Relaxed crystal structures

Na5Zr2F13 (C2/m), relaxed in r2SCAN0:
{"group": "C2/m", "cell": {"a": 11.515, "b": 5.461, "c": 8.364, "beta": 97.28}, "sites": [["Na", "2a", 0, 0, 0], ["Na", "4i", 0.1644, 0, 0.4278], ["Na", "4i", 0.2777, 0, 0.8456], ["Zr", "4i", 0.4268, 0, 0.2553], ["F", "2d", 0, 0.5, 0.5], ["F", "8j", 0.0621, 0.2616, 0.2494], ["F", "8j", 0.1338, 0.2734, 0.9307], ["F", "8j", 0.1817, 0.2621, 0.6432]]}

CaZrF6 (Fm-3m), relaxed in r2SCAN0:
{"group": "Fm-3m", "cell": {"a": 8.502}, "sites": [["Zr", "4a", 0, 0, 0], ["Ca", "4b", 0.5, 0.5, 0.5], ["F", "24e", 0.2357, 0, 0]]}

Li2ZrF6 (P-31m), relaxed in r2SCAN0:
{"group": "P-31m", "cell": {"a": 4.916, "c": 4.62}, "sites": [["Zr", "1a", 0, 0, 0], ["Li", "2d", "1/3", "2/3", 0.5], ["F", "6k", 0.3305, 0, 0.257]]}

Rb2ZrF6 (Fm-3m), relaxed in r2SCAN0:
{"group": "Fm-3m", "cell": {"a": 8.807}, "sites": [["Zr", "4a", 0, 0, 0], ["Rb", "8c", 0.25, 0.25, 0.25], ["F", "24e", 0.2265, 0, 0]]}

Cs2ZrF6 (Fm-3m), relaxed in r2SCAN0:
{"group": "Fm-3m", "cell": {"a": 9.23}, "sites": [["Zr", "4a", 0, 0, 0], ["Cs", "8c", 0.25, 0.25, 0.25], ["F", "24e", 0.2166, 0, 0]]}

MgZrF6 (R-3), relaxed in r2SCAN0:
{"group": "R-3", "cell": {"a": 5.6, "c": 13.738}, "sites": [["Zr", "3a", 0, 0, 0], ["Mg", "3b", 0, 0, 0.5], ["F", "18f", 0.1475, 0.3364, 0.084]]}

MgZrF6 (P312), relaxed in r2SCAN0:
{"group": "P312", "cell": {"a": 5.028, "c": 4.769}, "sites": [["Zr", "1a", 0, 0, 0], ["Mg", "1d", "1/3", "2/3", 0.5], ["F", "6l", 0.3006, 0.9633, 0.2509]]}

MgZrF6 (P-31c), relaxed in r2SCAN0:
{"group": "P-31c", "cell": {"a": 5.096, "c": 9.484}, "sites": [["Zr", "2b", 0, 0, 0], ["Mg", "2c", "1/3", "2/3", 0.25], ["F", "12i", 0.2929, 0.9536, 0.1243]]}

CaZrF6 (Ia-3), relaxed in r2SCAN0:
{"group": "Ia-3", "cell": {"a": 9.602}, "sites": [["Zr", "8a", 0, 0, 0], ["Ca", "8b", 0.25, 0.25, 0.25], ["F", "48e", 0.1294, 0.1486, 0.9308]]}
